Relaxed point defects in TeSe3Mg4 (P-43m)

Each is one defect in a periodic cell, named by the atoms that it adds and removes. Nearby atoms may have rearranged, and its site needn't be the most stable one. Unless it was free, the lattice is the bulk crystal's, which may come from another functional.

One Se vacancy (Mg24Se17Te6, charge +2), relaxed in r2SCAN+rVV10:
47
Lattice="-6.0557 -6.0557 6.0557 -6.0557 6.0557 6.0557 -6.0557 0 -12.1115" pbc="T T T"
Mg -8.17 1.207 -7.26
Te -5.998 0.102 -6.165
Se -8.96 -2.949 -6.098
Te -12.101 -0.052 -5.985
Se -9.205 3.105 -6.015
Te -12.166 -5.955 -5.95
Mg -9.994 -4.848 -4.852
Mg -7.475 -1.541 -4.491
Mg -10.604 1.627 -4.411
Se -8.976 0.081 -3.129
Se -3.027 -0.036 -3.029
Se -12.111 3.102 -3.028
Mg -7.513 -4.478 -1.57
Mg -4.443 -1.601 -1.558
Mg -13.617 1.626 -1.645
Mg -7.571 1.648 -1.594
Mg -10.492 4.476 -1.601
Mg -9.962 -1.168 -1.206
Te -12.12 -0.051 -0.071
Se -8.98 -3.086 0.037
Te -6.102 -0.039 -0.032
Se -9.102 3.001 -0.027
Mg -10.482 -4.496 1.592
Mg -13.608 -1.67 1.573
Mg -7.604 -1.58 1.642
Mg -1.616 -1.58 1.599
Mg -10.54 1.561 1.57
Mg -4.597 1.578 1.569
Mg -7.666 4.455 1.556
Se -12.053 -3.059 2.989
Se -3.18 -0.061 2.994
Se -9.083 -0.001 3.028
Se -12.061 3.029 3.017
Se -6.106 3.028 3.038
Se -6.112 -3.061 3.066
Se -14.985 -0.061 3.061
Mg -10.563 -1.579 4.414
Mg -7.683 -4.497 4.462
Mg -4.557 -1.671 4.481
Mg -7.627 1.561 4.485
Mg -4.634 4.514 4.488
Se -9.185 -3.086 6.016
Te -12.065 -0.038 6.086
Se -9.064 3.002 6.082
Mg -8.204 -1.169 7.261
Mg -10.595 1.646 7.648
Se -9.189 0.083 9.184

One Se vacancy (Mg24Se17Te6, charge -2), relaxed in r2SCAN+rVV10:
47
Lattice="-6.0557 -6.0557 6.0557 -6.0557 6.0557 6.0557 -6.0557 0 -12.1115" pbc="T T T"
Mg -7.623 -1.533 -10.51
Mg -7.709 1.95 -8.025
Mg -10.539 -1.642 -7.551
Te -6.12 0.194 -6.25
Se -8.992 -3.06 -6.077
Se -9.172 2.995 -6.034
Te -12.047 -5.865 -5.869
Te -12.201 -0.208 -5.852
Mg -7.635 -1.48 -4.57
Mg -10.552 1.529 -4.456
Mg -10.461 -4.108 -4.087
Mg -13.769 -1.976 -4.092
Se -3.027 -0.036 -3.029
Se -9.021 0.05 -3.022
Se -12.111 3.024 -3.028
Mg -10.458 -1.978 -1.964
Mg -7.757 -4.409 -1.666
Mg -4.503 -1.603 -1.592
Mg -13.668 1.53 -1.597
Mg -7.619 1.616 -1.574
Mg -10.542 4.521 -1.603
Mg -16.583 -1.481 -1.49
Te -12.018 -0.206 -0.2
Te -6.011 0.049 0.042
Se -9.108 3.046 0.007
Se -9.036 -3.006 0.08
Mg -10.518 -4.494 1.545
Mg -13.681 -1.641 1.495
Mg -10.591 1.503 1.478
Mg -7.62 -1.547 1.614
Mg -7.606 4.454 1.59
Mg -4.354 1.648 1.663
Se -12.118 3.04 2.938
Se -12.088 -3.033 3.005
Se -6.078 -3.03 3.049
Se -15.082 -0.091 2.977
Se -9.082 0.062 3.028
Se -3.087 -0.089 3.076
Se -6.048 3.039 3.116
Mg -10.547 -1.547 4.44
Mg -7.647 -4.494 4.508
Mg -7.572 1.502 4.579
Se -9.129 -3.005 5.973
Te -12.154 0.051 6.013
Se -9.056 3.047 6.048
Mg -10.547 1.619 7.629
Se -9.141 0.054 9.077

One Te vacancy (Mg24Se18Te5, charge -2), relaxed in r2SCAN+rVV10:
47
Lattice="-6.0557 -6.0557 6.0557 -6.0557 6.0557 6.0557 -6.0557 0 -12.1115" pbc="T T T"
Mg -7.634 1.549 -7.721
Se -9.038 -3.028 -6.094
Te -6.047 -0.002 -6.074
Se -9.043 2.988 -6.1
Mg -10.544 -5.001 -5.004
Mg -13.685 -1.626 -4.465
Mg -7.642 -1.586 -4.502
Mg -10.536 1.623 -4.52
Se -12.039 -3.232 -3.231
Se -12.125 3.233 -3.248
Se -3.055 0.009 -3.054
Se -6.035 -3.014 -3.018
Se -15.076 -0.005 -3.019
Se -9.099 -0.004 -3.041
Mg -10.582 -1.688 -1.703
Mg -13.642 1.714 -1.732
Mg -7.633 -4.47 -1.568
Mg -7.619 1.541 -1.566
Mg -10.524 4.477 -1.634
Mg -4.425 -1.54 -1.523
Mg -16.592 -1.049 -1.035
Te -12.104 0.009 -0.118
Se -9.08 -2.991 -0.002
Se -9.081 3.013 -0.005
Te -6.057 0.008 0.111
Mg -1.566 -1.051 1.035
Mg -13.739 -1.54 1.515
Mg -10.528 -4.471 1.563
Mg -10.541 1.54 1.559
Mg -7.637 4.475 1.627
Mg -7.576 -1.689 1.701
Mg -4.517 1.711 1.724
Se -12.126 -3.012 3.012
Se -15.106 0.01 3.049
Se -9.063 -0.004 3.036
Se -3.083 -0.006 3.015
Se -6.119 -3.233 3.229
Se -6.037 3.228 3.237
Mg -10.52 -1.585 4.498
Mg -4.474 -1.627 4.463
Mg -7.626 1.625 4.513
Mg -7.621 -5.001 5.002
Se -9.121 -3.024 6.09
Te -12.115 0.001 6.069
Te -6.053 -0.023 6.052
Se -9.121 2.991 6.092
Mg -10.525 1.551 7.718

One Te vacancy (Mg24Se18Te5, charge -1, atomic moments summing to 0.3 μB), relaxed in r2SCAN+rVV10:
47
Lattice="-6.0557 -6.0557 6.0557 -6.0557 6.0557 6.0557 -6.0557 0 -12.1115" pbc="T T T"
Mg -7.638 1.593 -7.686
Se -9.082 -3.076 -6.105
Te -6.055 0.002 -6.063
Se -9.079 3.066 -6.097
Mg -10.655 -4.896 -4.933
Mg -13.693 -1.612 -4.45
Mg -7.662 -1.612 -4.517
Mg -10.524 1.626 -4.519
Se -12.048 -3.209 -3.213
Se -12.127 3.219 -3.232
Se -9.09 -0.005 -3.053
Se -15.127 0.007 -3.01
Se -3.014 -0.002 -2.963
Se -6.049 3.022 -3.021
Mg -10.55 -1.687 -1.69
Mg -13.643 1.692 -1.727
Mg -7.655 -4.503 -1.611
Mg -7.629 1.543 -1.557
Mg -10.527 4.492 -1.635
Mg -4.494 -1.568 -1.541
Mg -16.694 -1.138 -1.173
Te -12.092 0.002 -0.125
Se -9.079 -3.039 -0.002
Se -9.081 3.04 -0.004
Te -6.07 0.004 0.119
Mg -1.466 -1.136 1.168
Mg -13.669 -1.569 1.535
Mg -10.506 -4.502 1.606
Mg -10.532 1.542 1.55
Mg -7.634 4.491 1.629
Mg -7.609 -1.687 1.687
Mg -4.516 1.691 1.721
Se -15.147 -0.001 2.958
Se -9.071 -0.005 3.047
Se -3.033 0.005 3.005
Se -12.112 3.021 3.015
Se -6.111 -3.211 3.209
Se -6.035 3.216 3.224
Mg -4.467 -1.613 4.447
Mg -10.5 -1.61 4.513
Mg -7.638 1.626 4.514
Mg -7.509 -4.894 4.929
Se -9.078 -3.072 6.1
Te -12.106 0.004 6.06
Te -6.052 -0.015 6.053
Se -9.082 3.069 6.091
Mg -10.521 1.594 7.681

One Mg vacancy (Mg23Se18Te6, charge -2), relaxed in r2SCAN+rVV10:
47
Lattice="-6.0557 -6.0557 6.0557 -6.0557 6.0557 6.0557 -6.0557 0 -12.1115" pbc="T T T"
Mg -7.595 1.624 -7.674
Mg -10.466 -1.61 -7.614
Se -9.117 -3.06 -6.085
Se -9.089 3.007 -6.059
Te -6.065 -0.016 -6.046
Te -11.943 -5.9 -5.896
Mg -7.712 -1.646 -4.563
Mg -10.539 1.57 -4.489
Mg -13.582 4.569 -4.541
Mg -13.659 -1.609 -4.413
Se -12.133 -3.064 -3.066
Se -6.074 -3.029 -3.029
Se -9.09 -0.018 -3.036
Se -3.003 -0.002 -3.01
Se -12.109 3.009 -3.04
Se -6.042 3.01 -3.036
Mg -7.715 -4.552 -1.661
Mg -10.616 -1.648 -1.659
Mg -4.487 -1.585 -1.59
Mg -13.728 1.628 -1.55
Mg -7.651 1.567 -1.599
Mg -10.507 4.502 -1.624
Mg -16.64 -1.486 -1.477
Se -9.088 -3.034 -0.022
Te -12.109 -0.018 -0.02
Te -6.054 0.01 0.011
Se -9.083 3.014 0.015
Mg -10.52 -4.497 1.56
Mg -13.734 -1.556 1.602
Mg -7.646 -1.601 1.569
Mg -10.569 1.568 1.569
Mg -4.446 1.596 1.597
Mg -7.621 4.478 1.573
Se -6.069 -3.023 3.024
Se -15.158 -0.052 3.006
Se -9.087 0.005 3.026
Se -3.022 0.001 3.013
Se -6.042 3.052 3.044
Mg -10.532 -1.594 4.483
Mg -7.622 1.589 4.485
Mg -7.531 -4.559 4.572
Se -9.077 -3.028 6.045
Te -12.103 0.024 6.046
Te -6.065 -0.013 6.038
Se -9.067 3.057 6.056
Mg -10.514 1.598 7.655
Se -9.092 0.005 9.08

One Mg vacancy (Mg23Se18Te6, charge -1, atomic moments summing to 0.6 μB), relaxed in r2SCAN+rVV10:
47
Lattice="-6.0557 -6.0557 6.0557 -6.0557 6.0557 6.0557 -6.0557 0 -12.1115" pbc="T T T"
Mg -7.539 -1.483 -10.471
Mg -10.497 -1.613 -7.63
Mg -7.605 1.599 -7.641
Se -9.164 -3.122 -6.111
Te -6.076 -0.051 -6.034
Se -9.076 3.003 -6.037
Te -11.91 -5.839 -5.855
Mg -7.734 -1.69 -4.553
Mg -10.535 1.545 -4.483
Mg -13.679 -1.607 -4.442
Se -12.162 -3.13 -3.121
Se -9.095 -0.05 -3.041
Se -2.964 0.011 -2.965
Se -12.083 3.011 -3.027
Se -6.042 2.996 -3.032
Mg -7.733 -4.549 -1.689
Mg -10.603 -1.699 -1.689
Mg -4.492 -1.578 -1.587
Mg -13.706 1.607 -1.573
Mg -7.655 1.551 -1.598
Mg -10.487 4.492 -1.599
Mg -16.509 -1.475 -1.481
Te -12.108 -0.058 -0.052
Se -9.109 -3.065 -0.033
Te -6.056 0.014 0.023
Se -9.065 3.017 0.023
Mg -7.674 -1.598 1.545
Mg -10.568 1.554 1.547
Mg -10.52 -4.523 1.58
Mg -13.707 -1.572 1.612
Mg -4.482 1.622 1.624
Mg -7.607 4.495 1.582
Se -6.065 -3.013 2.994
Se -15.203 -0.053 2.951
Se -9.085 0.014 3.023
Se -3.042 0.021 3.039
Se -12.129 3.013 3.015
Se -6.023 3.12 3.11
Mg -10.545 -1.58 4.467
Mg -7.623 1.602 4.484
Mg -7.556 -4.433 4.555
Te -12.117 0.04 6.024
Te -6.069 -0.018 6.036
Se -9.108 -3.014 6.059
Se -9.012 3.119 6.069
Mg -10.509 1.625 7.604
Se -9.083 0.029 9.047

One interstitial Se atom (Mg24Se19Te6, charge -2), relaxed in r2SCAN+rVV10:
49
Lattice="-6.0557 -6.0557 6.0557 -6.0557 6.0557 6.0557 -6.0557 0 -12.1115" pbc="T T T"
Mg -7.619 -1.528 -10.483
Mg -7.726 1.525 -7.633
Se -9.075 -3.057 -6.376
Se -9.132 3.034 -6.125
Te -12.09 -6.03 -6.032
Te -12.09 -0.02 -6.036
Te -6.079 -0.022 -6.037
Mg -10.553 1.685 -4.492
Mg -10.474 -4.442 -4.419
Mg -7.668 -1.622 -4.425
Mg -4.479 1.507 -4.379
Se -12.443 -3.05 -3.056
Se -9.089 -3.013 -3.034
Se -2.968 -0.014 -2.95
Se -9.082 0.337 -3.024
Se -12.156 3.032 -3.039
Mg -13.692 1.503 -1.682
Mg -7.706 -4.444 -1.646
Mg -10.492 -1.616 -1.629
Mg -7.611 1.691 -1.559
Mg -4.377 -1.597 -1.517
Mg -10.558 4.369 -1.527
Te -12.092 -0.02 -0.018
Te -6.077 -0.017 -0.018
Se -9.038 3.036 0.072
Se -9.095 -3.052 0.313
Mg -13.668 -1.686 1.528
Mg -4.513 1.604 1.525
Mg -7.631 -1.573 1.65
Mg -10.445 1.526 1.578
Mg -7.629 4.511 1.6
Se -12.067 -3.02 3.039
Se -6.059 -3.033 3.027
Se -15.143 -0.347 3.027
Se -3.103 0.023 2.963
Se -6.056 3.04 3.027
Se -9.011 0.025 3.093
Se -11.786 3.006 3.056
Mg -4.484 -1.576 4.403
Mg -10.551 -1.524 4.43
Mg -7.608 -4.454 4.489
Mg -7.598 1.604 4.531
Se -9.151 -3.024 5.969
Te -12.142 0.031 6.029
Se -9.02 3.031 6.14
Mg -7.738 -1.599 7.572
Mg -10.565 1.602 7.62
Se -9.15 -0.016 9.002
Mg -10.54 -1.546 10.513

One interstitial Se atom (Mg24Se19Te6, charge -1, atomic moments summing to 0.6 μB), relaxed in r2SCAN+rVV10:
49
Lattice="-6.0557 -6.0557 6.0557 -6.0557 6.0557 6.0557 -6.0557 0 -12.1115" pbc="T T T"
Mg -7.585 1.556 -7.688
Se -9.055 -3.047 -6.405
Se -9.043 3.032 -6.18
Te -12.046 0.006 -6.087
Te -6.046 -0.009 -6.04
Mg -10.317 -4.571 -4.558
Mg -7.819 -1.492 -4.55
Mg -10.527 1.72 -4.557
Mg -4.506 1.502 -4.319
Se -12.144 -3.035 -3.077
Se -12.156 3.037 -3.102
Se -9.085 -3.02 -3.028
Se -9.086 0.363 -3.028
Se -3.031 -0.058 -2.913
Mg -13.664 1.502 -1.737
Mg -7.853 -4.571 -1.498
Mg -4.524 -1.608 -1.507
Mg -10.353 -1.494 -1.506
Mg -7.643 1.72 -1.499
Mg -10.596 4.34 -1.539
Te -18.115 -0.004 -0.023
Te -12.124 -0.01 -0.017
Te -6.124 0.006 0.031
Se -9.128 3.032 0.123
Se -9.116 -3.048 0.349
Mg -13.631 -1.717 1.537
Mg -4.497 1.614 1.531
Mg -1.581 -1.532 1.557
Mg -10.586 1.555 1.631
Mg -7.664 4.483 1.64
Mg -7.654 -1.547 1.709
Se -3.024 0.064 2.947
Se -6.057 -3.041 3.027
Se -15.141 -0.371 3.027
Se -6.057 3.025 3.027
Se -12.071 -3.019 3.102
Se -9.09 0.064 3.108
Se -12.082 3.02 3.076
Mg -4.46 -1.547 4.346
Mg -7.614 -4.482 4.48
Mg -10.534 -1.532 4.497
Mg -7.617 1.614 4.523
Se -9.084 -3.025 6.011
Te -12.166 -0.004 6.078
Se -9.086 3.031 6.098
Mg -7.591 -1.608 7.561
Mg -10.556 1.574 7.629
Se -9.083 -0.058 8.968
Mg -10.506 -1.573 10.469

One interstitial Te atom (Mg24Se18Te7, charge -2), loosely relaxed in r2SCAN+rVV10:
49
Lattice="-6.0557 -6.0557 6.0557 -6.0557 6.0557 6.0557 -6.0557 0 -12.1115" pbc="T T T"
Mg -7.562 -1.547 -10.29
Mg -7.59 1.652 -7.615
Se -9.467 -2.742 -6.543
Te -6.095 -0.004 -6.021
Se -9.081 3.052 -6.034
Te -12.127 6.02 -6.014
Mg -10.369 -4.537 -4.582
Mg -7.6 -1.677 -4.495
Mg -10.541 1.593 -4.464
Mg -13.641 -1.534 -4.444
Se -12.069 -3.145 -3.188
Se -9.011 -0.003 -3.119
Se -15.18 -0.063 -2.966
Se -2.932 0.184 -2.987
Se -12.218 2.826 -2.909
Se -5.56 -2.754 -2.64
Mg -10.307 -1.844 -1.858
Mg -7.679 1.629 -1.612
Mg -4.177 -1.286 -1.278
Mg -13.81 1.493 -1.324
Mg -10.723 4.148 -1.331
Te -11.837 -0.396 -0.285
Se -8.99 -3.18 -0.113
Te -6.083 0.154 0.062
Se -9.13 2.851 0.168
Mg -7.773 -1.534 1.425
Mg -10.529 -4.449 1.549
Mg -13.707 -1.412 1.593
Te -13.697 1.679 1.589
Mg -4.538 1.781 1.58
Mg -7.759 4.505 1.59
Mg -10.793 1.51 1.67
Se -6.188 -2.938 2.868
Se -3.036 0.23 2.948
Se -12.119 -3.007 3.001
Se -9.155 -0.029 3.024
Se -6.184 3.079 3.081
Se -15.397 -0.463 3.316
Mg -4.733 -1.269 4.154
Mg -13.561 1.484 4.327
Mg -7.52 -4.356 4.524
Mg -10.549 -1.607 4.474
Mg -7.84 1.659 4.499
Mg -4.528 4.433 4.517
Te -6.165 0.135 6.026
Se -9.047 -2.957 6.065
Te -12.092 -0.052 6.099
Se -9.016 3.102 6.301
Mg -10.547 1.583 7.716

One interstitial Te atom (Mg24Se18Te7, charge -1, atomic moments summing to 0.6 μB), relaxed in r2SCAN+rVV10:
49
Lattice="-6.0557 -6.0557 6.0557 -6.0557 6.0557 6.0557 -6.0557 0 -12.1115" pbc="T T T"
Te -6.184 -0.122 -11.976
Mg -7.744 -1.708 -10.117
Se -9.193 -2.915 -8.253
Mg -7.688 1.634 -7.576
Mg -10.546 4.446 -7.503
Te -6.072 -0.032 -6.072
Te -12.016 -0.083 -6.007
Se -9.022 3.06 -5.961
Te -8.705 -3.46 -5.392
Mg -10.364 1.502 -4.476
Mg -10.684 -4.81 -4.158
Mg -7.369 -1.474 -4.157
Se -12.118 -3.083 -2.965
Se -15.055 -0.311 -2.991
Se -11.829 2.906 -2.995
Se -8.975 0.031 -2.9
Se -3.109 -0.023 -2.942
Mg -10.458 -1.665 -1.651
Mg -13.504 1.358 -1.685
Mg -7.573 1.629 -1.467
Mg -10.458 4.336 -1.43
Mg -4.364 -1.603 -1.343
Se -9.128 -3.138 -0.063
Te -11.915 -0.117 0.047
Te -6.067 -0.007 0.12
Se -8.987 3.02 0.168
Mg -7.899 -1.544 1.492
Mg -4.598 1.853 1.528
Mg -10.545 -4.507 1.602
Mg -13.615 -1.568 1.637
Mg -10.512 1.606 1.664
Mg -7.616 4.554 1.709
Se -6.474 -3.028 2.912
Se -3.087 0.402 2.883
Se -12.063 -3.029 3.091
Se -9.082 0.061 3.111
Se -15.036 -0.166 3.248
Se -6.134 3.061 3.174
Se -11.943 3.006 3.263
Mg -4.892 -1.201 3.86
Mg -10.566 -1.475 4.52
Mg -7.694 -4.528 4.554
Mg -13.579 1.502 4.585
Mg -7.639 1.569 4.65
Se -9.125 -2.977 5.98
Se -9.037 2.979 6.229
Te -11.99 0.058 6.284
Mg -7.593 -1.74 7.591
Mg -10.407 1.681 8.066

One interstitial Mg atom (Mg25Se18Te6, charge +1, atomic moments summing to 0.3 μB), relaxed in r2SCAN+rVV10:
49
Lattice="-6.0557 -6.0557 6.0557 -6.0557 6.0557 6.0557 -6.0557 0 -12.1115" pbc="T T T"
Mg -7.7 1.532 -7.609
Se -9.028 -3.07 -6.092
Se -9.133 3.025 -6.093
Te -12.069 -5.976 -5.996
Te -12.075 -0.052 -6.03
Te -6.086 -0.032 -6.033
Mg -10.574 1.639 -4.496
Mg -4.51 1.526 -4.413
Mg -10.658 -4.301 -4.315
Mg -7.764 -1.445 -4.344
Se -12.139 3.069 -3.057
Se -3.009 -0.007 -3.002
Se -9.142 0.171 -2.959
Se -6.032 3.02 -2.99
Se -12.291 -2.947 -2.943
Mg -10.355 -1.752 -1.763
Mg -13.683 1.532 -1.757
Mg -7.819 -4.288 -1.465
Mg -4.394 -1.581 -1.549
Mg -7.603 1.632 -1.523
Mg -10.562 4.402 -1.543
Te -6.062 -0.053 -0.017
Te -12.089 -0.033 -0.021
Se -9.046 3.07 0.033
Se -9.185 -2.944 0.181
Mg -1.592 -1.531 1.547
Mg -13.695 -1.766 1.574
Mg -10.354 1.537 1.575
Mg -13.674 1.552 1.567
Mg -4.506 1.573 1.565
Mg -7.591 4.523 1.602
Mg -7.608 -1.562 1.658
Se -6.056 -3.057 3.045
Se -15.121 -0.038 2.996
Se -3.054 -0.007 3.008
Se -12.072 2.99 2.979
Se -6.048 3.038 3.031
Se -9.038 0.005 3.099
Mg -4.496 -1.577 4.41
Mg -7.645 -4.47 4.51
Mg -10.556 -1.539 4.497
Mg -7.569 1.581 4.514
Se -9.137 -3.029 6.04
Te -12.194 0.081 5.986
Se -9.052 3.011 6.063
Mg -7.723 -1.568 7.595
Mg -10.576 1.592 7.589
Se -9.153 0.004 9.033
Mg -10.567 -1.539 10.535

Se in place of one Mg atom (Mg23Se19Te6, charge -2), loosely relaxed in r2SCAN+rVV10:
48
Lattice="-6.0557 -6.0557 6.0557 -6.0557 6.0557 6.0557 -6.0557 0 -12.1115" pbc="T T T"
Se -8.983 0.02 -9.178
Mg -10.36 -1.612 -7.707
Mg -7.47 1.541 -7.702
Se -9.053 -3.111 -6.224
Se -9.087 2.914 -6.1
Te -6.08 -0.097 -5.967
Mg -7.786 -1.743 -4.55
Mg -13.546 4.535 -4.604
Mg -10.517 1.519 -4.485
Mg -4.48 1.498 -4.424
Se -12.086 2.987 -3.089
Se -6.108 2.959 -3.054
Se -10.75 -4.126 -2.995
Se -6.152 -3.059 -2.986
Se -9.111 -0.089 -3.026
Se -3.007 -0.078 -3.001
Se -12.663 -2.468 -2.86
Mg -7.861 -4.469 -1.59
Mg -10.462 -1.838 -1.611
Mg -4.526 -1.62 -1.588
Mg -16.578 -1.549 -1.553
Mg -13.66 1.539 -1.636
Mg -7.7 1.526 -1.594
Mg -10.556 4.43 -1.573
Te -12.026 -0.048 -0.037
Te -6.059 0.004 0.015
Se -9.111 2.964 0.041
Te -17.97 0.097 0.059
Se -9.039 -3.026 0.22
Mg -13.689 -1.635 1.453
Mg -4.407 1.594 1.546
Mg -7.624 4.463 1.529
Mg -10.625 1.568 1.614
Mg -7.608 -1.526 1.689
Se -6.03 -3.006 3.039
Se -6.009 3.048 2.966
Se -14.997 -0.257 3.118
Se -9.112 0.051 3.073
Mg -10.641 -1.572 4.403
Mg -7.598 1.643 4.439
Mg -7.507 -4.597 4.493
Se -9.14 -3.065 5.87
Te -5.989 0.005 5.909
Te -12.149 0.047 6.019
Se -9.064 3.046 6.033
Mg -7.815 -1.439 7.318
Mg -10.564 1.624 7.604
Se -9.136 0.03 8.982

Se in place of one Mg atom (Mg23Se19Te6, charge -4), loosely relaxed in r2SCAN+rVV10:
48
Lattice="-6.0557 -6.0557 6.0557 -6.0557 6.0557 6.0557 -6.0557 0 -12.1115" pbc="T T T"
Mg -7.513 -1.451 -10.558
Mg -7.735 1.483 -7.637
Se -8.877 -2.722 -6.693
Se -9.208 2.93 -6.088
Te -6.131 -0.095 -5.984
Te -11.89 -5.843 -5.856
Mg -10.52 1.492 -4.466
Mg -7.956 -1.968 -4.375
Se -9.466 -3.787 -3.479
Se -12.124 2.937 -3.144
Se -9.033 0.116 -2.981
Se -2.896 -0.017 -2.946
Se -12.717 -2.75 -2.809
Mg -10.404 -1.996 -1.946
Mg -7.865 -4.61 -1.82
Mg -7.837 2.154 -1.786
Mg -13.696 1.497 -1.678
Mg -16.634 -1.471 -1.481
Mg -4.495 -1.469 -1.531
Mg -10.705 4.247 -1.442
Te -12.038 -0.065 -0.086
Te -6.21 0.206 -0.132
Se -9.015 -3.067 0.08
Se -9.194 2.93 0.292
Mg -13.56 -1.8 1.369
Mg -10.37 -4.656 1.481
Mg -7.695 -1.472 1.495
Mg -4.554 1.675 1.467
Mg -7.624 4.476 1.573
Mg -10.674 1.479 1.719
Se -3.115 0.101 2.823
Se -11.85 -3.161 2.857
Se -6.161 -2.95 2.94
Se -9.064 0.021 3.101
Se -6.045 3.077 3.062
Se -12.001 3.041 3.17
Se -14.655 -1.159 3.496
Mg -4.535 -1.48 4.26
Mg -10.591 -1.584 4.395
Mg -7.65 1.655 4.51
Mg -7.485 -4.505 4.574
Se -9.131 -3.01 5.938
Te -12.12 0.04 6.024
Te -6.109 -0.029 6.021
Se -9.064 3.139 6.089
Mg -7.843 -1.52 7.586
Mg -10.605 1.697 7.59
Se -9.266 0.082 9.005

Se in place of one Mg atom (Mg23Se19Te6, charge -1, atomic moments summing to 0.6 μB), relaxed in r2SCAN+rVV10:
48
Lattice="-6.0557 -6.0557 6.0557 -6.0557 6.0557 6.0557 -6.0557 0 -12.1115" pbc="T T T"
Mg -10.459 -1.621 -7.679
Mg -7.631 1.471 -7.623
Se -9.087 -3.053 -6.175
Se -9.129 2.936 -6.062
Te -6.053 -0.066 -5.978
Te -11.924 -5.886 -5.916
Mg -7.729 -1.708 -4.556
Mg -10.56 1.526 -4.467
Mg -13.584 4.549 -4.53
Se -10.89 -4.553 -3.271
Se -9.098 -0.069 -3.056
Se -12.087 3.026 -3.063
Se -6.044 2.961 -3.067
Se -2.953 -0.018 -2.992
Se -12.594 -2.692 -2.864
Mg -10.563 -1.669 -1.657
Mg -7.672 -4.528 -1.634
Mg -4.481 -1.582 -1.602
Mg -7.667 1.541 -1.616
Mg -13.687 1.631 -1.601
Mg -16.537 -1.503 -1.513
Mg -10.535 4.428 -1.547
Se -9.102 -3.066 -0.024
Te -12.081 -0.002 -0.046
Te -6.056 0.005 -0.008
Se -9.061 2.98 0.035
Mg -13.635 -1.689 1.447
Mg -7.669 -1.58 1.54
Mg -10.485 -4.539 1.593
Mg -10.561 1.561 1.583
Mg -4.474 1.606 1.587
Mg -7.598 4.477 1.556
Se -6.087 -2.996 2.992
Se -9.082 0.007 3.02
Se -3.019 -0.007 2.96
Se -12.132 3.012 3.027
Se -14.948 -0.296 3.117
Se -6.01 3.092 3.053
Mg -10.58 -1.582 4.408
Mg -7.611 1.609 4.445
Mg -7.536 -4.489 4.526
Se -9.145 -3.047 5.966
Te -12.08 0.024 6.04
Te -6.043 -0.015 5.976
Se -9.035 3.075 6.032
Mg -7.83 -1.439 7.451
Mg -10.539 1.663 7.608
Se -9.133 0.084 9.049

Se in place of one Mg atom (Mg23Se19Te6, charge -3, atomic moments summing to 0.6 μB), loosely relaxed in r2SCAN+rVV10:
48
Lattice="-6.0557 -6.0557 6.0557 -6.0557 6.0557 6.0557 -6.0557 0 -12.1115" pbc="T T T"
Mg -7.536 -1.461 -10.584
Mg -7.817 1.462 -7.589
Mg -10.633 4.579 -7.527
Se -8.856 -2.792 -6.427
Se -9.254 2.945 -6.067
Te -6.122 -0.055 -5.983
Te -11.908 -5.834 -5.833
Mg -10.593 1.553 -4.433
Mg -7.749 -1.708 -4.259
Se -9.477 -3.563 -3.702
Se -12.207 2.969 -3.064
Se -2.903 0.005 -2.988
Se -9.054 0.199 -2.958
Se -12.699 -2.862 -2.799
Mg -10.496 -1.834 -1.968
Mg -7.746 2.083 -1.729
Mg -4.44 -1.492 -1.555
Mg -13.718 1.455 -1.631
Mg -10.689 4.282 -1.447
Se -9.048 -3.094 -0.105
Te -12.036 -0.079 -0.085
Te -6.165 0.151 -0.141
Se -9.149 2.973 0.233
Mg -13.589 -1.798 1.375
Mg -7.681 -1.56 1.412
Mg -10.365 -4.595 1.459
Mg -4.534 1.589 1.53
Mg -7.583 4.499 1.564
Mg -10.582 1.463 1.664
Se -11.868 -3.113 2.86
Se -6.156 -2.995 2.94
Se -3.142 -0.034 2.931
Se -9.02 -0.044 3.043
Se -11.95 3.017 3.121
Se -6.044 3.049 3.057
Se -14.768 -0.949 3.38
Mg -13.906 1.456 4.064
Mg -10.55 -1.586 4.422
Mg -4.573 -1.594 4.39
Mg -7.628 1.589 4.488
Mg -7.513 -4.519 4.58
Se -9.146 -3.051 5.991
Te -12.13 0.053 5.965
Te -6.122 -0.07 6.093
Se -9.037 3.098 6.061
Mg -10.6 1.663 7.557
Mg -7.864 -1.567 7.651
Se -9.278 0.071 9.042

Te in place of one Mg atom (Mg23Se18Te7, charge +1, atomic moments summing to 0.6 μB), loosely relaxed in r2SCAN+rVV10:
48
Lattice="-6.0557 -6.0557 6.0557 -6.0557 6.0557 6.0557 -6.0557 0 -12.1115" pbc="T T T"
Mg -7.737 1.491 -7.602
Se -8.948 -2.867 -6.259
Te -6.031 0.013 -6.079
Se -9.118 3.007 -6.074
Te -12.072 -6.009 -6.017
Mg -10.537 1.556 -4.491
Mg -7.581 -1.53 -4.444
Te -10.174 -4.113 -4.129
Se -12.114 3.009 -3.068
Se -9.092 -0.002 -3.037
Se -3.005 -0.024 -3.014
Se -6.043 2.977 -3.039
Se -12.307 -2.878 -2.902
Mg -13.651 1.5 -1.688
Mg -4.473 -1.582 -1.576
Mg -7.634 1.565 -1.579
Mg -7.589 -4.45 -1.541
Mg -10.508 -1.529 -1.532
Mg -10.593 4.353 -1.513
Se -9.106 -3.045 -0.014
Te -12.134 0.023 0.02
Te -6.07 -0.018 -0.007
Se -9.07 2.993 0.021
Mg -13.625 -1.701 1.505
Mg -10.497 -4.507 1.594
Mg -7.666 -1.583 1.556
Mg -1.581 -1.579 1.574
Mg -10.52 1.569 1.605
Mg -4.523 1.596 1.556
Mg -7.626 4.473 1.576
Se -6.096 -3.056 2.978
Se -9.082 -0.013 3.028
Se -3.059 -0.002 2.971
Se -12.108 3.025 3.023
Se -6.063 3.037 3.044
Se -15 -0.204 3.161
Mg -4.581 -1.537 4.344
Mg -10.55 -1.586 4.439
Mg -7.641 -4.472 4.468
Mg -7.638 1.57 4.467
Se -9.128 -3.055 6.012
Te -12.096 -0.017 6.048
Te -6.061 -0.021 6.045
Se -9.061 3.038 6.042
Mg -7.762 -1.537 7.527
Mg -10.54 1.599 7.593
Se -9.13 0 9.053
Mg -10.535 -1.577 10.523
